Relaxed structures: Mg3Ni3As4

In Mg3Ni3As4, one Mg atom in 9 was replaced by Li or Al. All runs used one cell of 30 atoms, in which the atoms and the lattice relaxed.

Mg3Ni3As4 (R3m), relaxed in PBEsol:
{"group": "R3m", "cell": {"a": 7.992, "c": 9.792}, "sites": [["As", "3a", 0, 0, 0.3054], ["As", "9b", 0.0743, 0.5371, 0.2315], ["Mg", "9b", 0.0003, 0.5002, 0.5], ["Ni", "9b", 0.0002, 0.5001, 0]]}

Li substituting for Mg in Mg3Ni3As4 (R3m), 1 in 9, relaxed in PBEsol:
30
Lattice="5.6321 0.0027 5.6373 0 5.64 5.64 -5.6377 -5.6402 5.6402" pbc="T T T"
Mg -0.001 0.012 2.822
Ni 2.806 0.003 2.828
Ni -2.818 -2.814 5.643
Mg -2.776 0.012 5.628
Mg 2.819 -0.008 5.649
Mg -0.001 2.819 5.628
Ni 2.806 2.812 5.637
As -3.896 -3.917 7.357
As -1.725 -1.728 7.368
As 1.711 1.722 7.361
As -1.717 3.895 7.385
Ni 0.003 -2.825 8.465
Ni -2.818 -0.003 8.454
Mg -0.004 -0.004 8.467
Ni 2.823 0.003 8.455
Ni -0.019 2.787 8.493
As 3.904 1.767 9.513
As -1.726 -3.921 9.561
As -3.896 -1.717 9.557
As 1.728 -1.72 9.558
As -1.74 1.674 9.606
As 1.711 3.919 9.558
Mg -0.005 -2.799 11.283
Li -2.868 0 11.28
Mg -0.004 2.813 11.284
Ni 2.823 2.825 11.277
As -1.752 -1.683 12.963
As 1.728 1.722 13
Ni 0.006 -2.782 14.062
Mg -0.005 -0.003 14.079

Al substituting for Mg in Mg3Ni3As4 (R3m), 1 in 9, relaxed in PBEsol:
30
Lattice="5.7104 -0.0077 5.6069 0 5.5992 5.5992 -5.7119 -5.6162 5.6162" pbc="T T T"
Mg -0.017 -0.018 2.871
Ni -2.85 -2.851 5.616
Mg 0.035 -2.755 5.649
Mg -2.807 -0.002 5.601
Mg 2.917 -0.015 5.615
Mg -0.017 2.728 5.617
As -4.042 -3.953 7.264
As -1.768 -1.747 7.346
As 1.755 1.701 7.319
As -1.729 3.851 7.348
Ni -2.89 -5.611 8.387
Ni 0.005 -2.818 8.417
Mg 0.035 -0.05 8.354
Ni 2.869 -0.02 8.41
Ni 0.011 2.764 8.434
Ni -2.85 -0.016 8.45
As -1.792 -3.876 9.475
As 1.775 -1.75 9.498
As 3.961 1.73 9.468
As 1.755 3.88 9.497
As -4.042 -1.665 9.552
As -1.671 1.609 9.59
Ni -2.89 -2.788 11.21
Mg -0.021 -2.817 11.167
Al -2.909 -0.009 11.208
Ni 2.869 2.789 11.219
As -1.725 -1.646 12.845
As 1.775 1.701 12.949
Ni -0.025 -2.788 13.986
Mg -0.021 0.032 14.016
